Relaxed structures: P4/mmm FePt(001) on R-3m CuGaO2(01-12)

5 cells of FePt(001) on 2 of CuGaO2(01-12), with [2-10] along [2-1-10]; the film is strained by −2.0% and −2.9% in the plane and +2.7% along its normal. The learned potential PET-MAD placed the film on the substrate, for up to three pairs of terminations. DFT then relaxed up to 6 Å on each side of the interface, with the rest of the substrate held and the rest of the film rigid, and the same atoms of each slab alone.

The interface (18 Cu, 20 Fe, 18 Ga, 36 O and 20 Pt atoms), relaxed in r2SCAN+rVV10:
112
Lattice="5.92 0 0 0 5.9763 0 0 0 50.4" pbc="T T F"
O 2.959 1.851 7.31
O 5.919 1.851 7.31
Cu 0.001 0.082 7.879
Cu 2.961 0.082 7.879
Ga 1.479 2.864 7.897
Ga 4.439 2.864 7.897
O 0.001 4.229 8.264
O 2.961 4.229 8.264
O 1.481 2.615 9.814
O 4.441 2.615 9.814
Ga 0 3.848 10.248
Ga 2.96 3.848 10.248
Cu 1.483 0.838 10.314
Cu 4.442 0.838 10.314
O 1.481 5.037 10.788
O 4.441 5.037 10.788
O 0 3.352 12.187
O 2.96 3.352 12.187
Cu 0 1.578 12.716
Cu 2.96 1.578 12.716
Ga 1.48 4.566 12.716
Ga 4.44 4.566 12.716
O 0 5.78 13.245
O 2.96 5.78 13.245
O 1.48 4.085 14.643
O 4.44 4.085 14.643
Cu 1.48 2.311 15.172
Cu 4.44 2.311 15.172
Ga 0 5.299 15.172
Ga 2.96 5.299 15.172
O 1.48 0.537 15.702
O 4.44 0.537 15.702
O 0 4.818 17.099
O 2.96 4.818 17.099
Ga 1.48 0.056 17.629
Ga 4.44 0.056 17.629
Cu 0 3.044 17.629
Cu 2.96 3.044 17.629
O 0 1.27 18.158
O 2.96 1.27 18.158
O 1.48 5.551 19.556
O 4.44 5.551 19.556
Ga 0 0.789 20.085
Ga 2.96 0.789 20.085
Cu 1.48 3.777 20.085
Cu 4.44 3.777 20.085
O 1.48 2.003 20.615
O 4.44 2.003 20.615
O 0 0.308 22.012
O 2.96 0.308 22.012
Ga 1.48 1.522 22.542
Ga 4.44 1.522 22.542
Cu 0 4.51 22.542
Cu 2.96 4.51 22.542
O 2.976 2.746 23.052
O 5.909 2.744 23.051
O 1.483 1.052 24.442
O 4.431 1.067 24.471
Ga 0.028 2.343 24.978
Ga 2.934 2.33 24.981
Cu 1.476 5.252 24.956
Cu 4.453 5.266 25.079
O 1.49 3.505 25.437
O 4.447 3.482 25.666
O 2.943 1.628 26.834
O 5.903 1.607 26.761
Cu 0.083 5.733 27.218
Cu 3.104 5.822 27.409
Ga 4.396 2.703 27.558
Ga 1.419 1.899 27.974
O 3.308 4.204 28.234
O 0.253 4.568 28.671
Fe 2.028 3.655 29.718
Fe 4.454 4.957 29.722
Fe 0.908 0.118 29.772
Fe 3.309 1.297 29.802
Fe 5.644 2.453 29.808
Pt 1.497 1.894 31.642
Pt 3.869 3.092 31.615
Pt 2.676 5.464 31.614
Pt 5.046 0.683 31.688
Pt 0.312 4.282 31.75
Fe 0.926 0.123 33.583
Fe 3.268 1.298 33.565
Fe 5.633 2.479 33.581
Fe 2.113 3.68 33.572
Fe 4.427 4.881 33.584
Pt 5.05 0.701 35.482
Pt 1.498 1.896 35.482
Pt 3.866 3.091 35.482
Pt 0.314 4.287 35.482
Pt 2.682 5.482 35.482
Fe 0.906 0.103 37.387
Fe 3.274 1.299 37.387
Fe 5.642 2.494 37.387
Fe 2.09 3.689 37.387
Fe 4.458 4.884 37.387
Pt 5.05 0.701 39.292
Pt 1.498 1.896 39.292
Pt 3.866 3.091 39.292
Pt 0.314 4.287 39.292
Pt 2.682 5.482 39.292
Fe 0.906 0.103 41.197
Fe 3.274 1.299 41.197
Fe 5.642 2.494 41.197
Fe 2.09 3.689 41.197
Fe 4.458 4.884 41.197
Pt 5.05 0.701 43.101
Pt 1.498 1.896 43.101
Pt 3.866 3.091 43.101
Pt 0.314 4.287 43.101
Pt 2.682 5.482 43.101

The strained slab of P4/mmm FePt(001) alone (20 Fe and 20 Pt atoms), relaxed in r2SCAN+rVV10:
40
Lattice="5.92 0 0 0 5.9763 0 0 0 26.88" pbc="T T F"
Fe 0.945 0.173 6.784
Fe 3.312 1.368 6.784
Fe 5.681 2.563 6.784
Fe 2.128 3.758 6.784
Fe 4.496 4.954 6.784
Pt 5.088 0.77 8.663
Pt 1.536 1.966 8.663
Pt 3.904 3.161 8.663
Pt 0.352 4.356 8.663
Pt 2.72 5.551 8.663
Fe 0.944 0.173 10.585
Fe 3.312 1.368 10.585
Fe 5.68 2.563 10.585
Fe 2.128 3.759 10.585
Fe 4.496 4.954 10.585
Pt 5.088 0.77 12.488
Pt 1.536 1.966 12.488
Pt 3.904 3.161 12.488
Pt 0.352 4.356 12.488
Pt 2.72 5.551 12.488
Fe 0.944 0.173 14.392
Fe 3.312 1.368 14.392
Fe 5.68 2.563 14.392
Fe 2.128 3.759 14.392
Fe 4.496 4.954 14.392
Pt 5.088 0.77 16.297
Pt 1.536 1.966 16.297
Pt 3.904 3.161 16.297
Pt 0.352 4.356 16.297
Pt 2.72 5.551 16.297
Fe 0.944 0.173 18.202
Fe 3.312 1.368 18.202
Fe 5.68 2.563 18.202
Fe 2.128 3.759 18.202
Fe 4.496 4.954 18.202
Pt 5.088 0.77 20.107
Pt 1.536 1.966 20.107
Pt 3.904 3.161 20.107
Pt 0.352 4.356 20.107
Pt 2.72 5.551 20.107

The interface (18 Cu, 20 Fe, 18 Ga, 36 O and 20 Pt atoms), relaxed in r2SCAN+rVV10:
112
Lattice="5.92 0 0 0 5.9763 0 0 0 50.4" pbc="T T F"
O 2.959 1.851 7.2
O 5.919 1.851 7.2
Cu 0.001 0.082 7.77
Cu 2.961 0.082 7.77
Ga 1.479 2.864 7.787
Ga 4.439 2.864 7.787
O 0.001 4.229 8.154
O 2.961 4.229 8.154
O 1.481 2.615 9.704
O 4.441 2.615 9.704
Ga 0 3.848 10.139
Ga 2.96 3.848 10.139
Cu 1.483 0.838 10.205
Cu 4.442 0.838 10.205
O 1.481 5.037 10.678
O 4.441 5.037 10.678
O 0 3.352 12.077
O 2.96 3.352 12.077
Cu 0 1.578 12.606
Cu 2.96 1.578 12.606
Ga 1.48 4.566 12.606
Ga 4.44 4.566 12.606
O 0 5.78 13.136
O 2.96 5.78 13.136
O 1.48 4.085 14.533
O 4.44 4.085 14.533
Cu 1.48 2.311 15.063
Cu 4.44 2.311 15.063
Ga 0 5.299 15.063
Ga 2.96 5.299 15.063
O 1.48 0.537 15.592
O 4.44 0.537 15.592
O 0 4.818 16.99
O 2.96 4.818 16.99
Ga 1.48 0.056 17.519
Ga 4.44 0.056 17.519
Cu 0 3.044 17.519
Cu 2.96 3.044 17.519
O 0 1.27 18.049
O 2.96 1.27 18.049
O 1.48 5.551 19.446
O 4.44 5.551 19.446
Ga 0 0.789 19.976
Ga 2.96 0.789 19.976
Cu 1.48 3.777 19.976
Cu 4.44 3.777 19.976
O 1.48 2.003 20.505
O 4.44 2.003 20.505
O 0 0.308 21.903
O 2.96 0.308 21.903
Ga 1.48 1.522 22.432
Ga 4.44 1.522 22.432
Cu 0 4.51 22.432
Cu 2.96 4.51 22.432
O 2.957 2.73 22.947
O 0.004 2.729 22.951
O 1.484 1.051 24.369
O 4.438 1.06 24.365
Cu 1.501 5.239 24.798
Cu 4.422 5.247 24.766
Ga 0.009 2.262 24.885
Ga 2.956 2.273 24.884
O 4.44 3.494 25.314
O 1.486 3.488 25.362
O 5.907 1.916 26.845
O 2.972 1.906 26.865
Ga 4.462 3.204 27.242
Ga 1.461 3.189 27.334
Cu 3.007 0.164 27.471
O 2.978 4.319 27.697
O 5.906 4.401 27.659
Cu 0.202 0.367 27.994
Pt 4.41 1.088 29.87
Pt 0.858 2.269 29.858
Pt 5.607 4.656 29.943
Pt 3.214 3.484 29.951
Pt 2.045 5.901 29.96
Fe 2.64 1.714 31.743
Fe 0.236 0.458 31.766
Fe 4.979 2.869 31.754
Fe 1.429 4.079 31.768
Fe 3.853 5.266 31.762
Pt 4.403 1.084 33.679
Pt 0.851 2.276 33.656
Pt 3.218 3.477 33.688
Pt 5.59 4.666 33.7
Pt 2.04 5.867 33.667
Fe 0.261 0.486 35.575
Fe 2.629 1.681 35.575
Fe 4.997 2.876 35.575
Fe 1.445 4.071 35.575
Fe 3.813 5.267 35.575
Pt 4.405 1.083 37.48
Pt 0.853 2.278 37.48
Pt 3.221 3.474 37.48
Pt 5.589 4.669 37.48
Pt 2.037 5.864 37.48
Fe 0.261 0.486 39.385
Fe 2.629 1.681 39.385
Fe 4.997 2.876 39.385
Fe 1.445 4.071 39.385
Fe 3.813 5.267 39.385
Pt 4.405 1.083 41.289
Pt 0.853 2.278 41.289
Pt 3.221 3.474 41.289
Pt 5.589 4.669 41.289
Pt 2.037 5.864 41.289
Fe 0.261 0.486 43.194
Fe 2.629 1.681 43.194
Fe 4.997 2.876 43.194
Fe 1.445 4.071 43.194
Fe 3.813 5.267 43.194

The strained slab of P4/mmm FePt(001) alone (20 Fe and 20 Pt atoms), relaxed in r2SCAN+rVV10:
40
Lattice="5.92 0 0 0 5.9763 0 0 0 26.88" pbc="T T F"
Pt 4.41 1.081 6.838
Pt 0.858 2.277 6.838
Pt 3.226 3.472 6.838
Pt 5.594 4.667 6.838
Pt 2.042 5.862 6.838
Fe 0.266 0.484 8.661
Fe 2.634 1.679 8.661
Fe 5.002 2.874 8.661
Fe 1.45 4.069 8.661
Fe 3.818 5.265 8.661
Pt 4.41 1.081 10.587
Pt 0.858 2.277 10.587
Pt 3.226 3.472 10.587
Pt 5.594 4.667 10.587
Pt 2.042 5.862 10.587
Fe 0.266 0.484 12.488
Fe 2.634 1.679 12.488
Fe 5.002 2.874 12.488
Fe 1.45 4.069 12.488
Fe 3.818 5.265 12.488
Pt 4.41 1.081 14.392
Pt 0.858 2.276 14.392
Pt 3.226 3.472 14.392
Pt 5.594 4.667 14.392
Pt 2.042 5.862 14.392
Fe 0.266 0.484 16.297
Fe 2.634 1.679 16.297
Fe 5.002 2.874 16.297
Fe 1.45 4.069 16.297
Fe 3.818 5.265 16.297
Pt 4.41 1.081 18.202
Pt 0.858 2.276 18.202
Pt 3.226 3.472 18.202
Pt 5.594 4.667 18.202
Pt 2.042 5.862 18.202
Fe 0.266 0.484 20.107
Fe 2.634 1.679 20.107
Fe 5.002 2.874 20.107
Fe 1.45 4.069 20.107
Fe 3.818 5.265 20.107
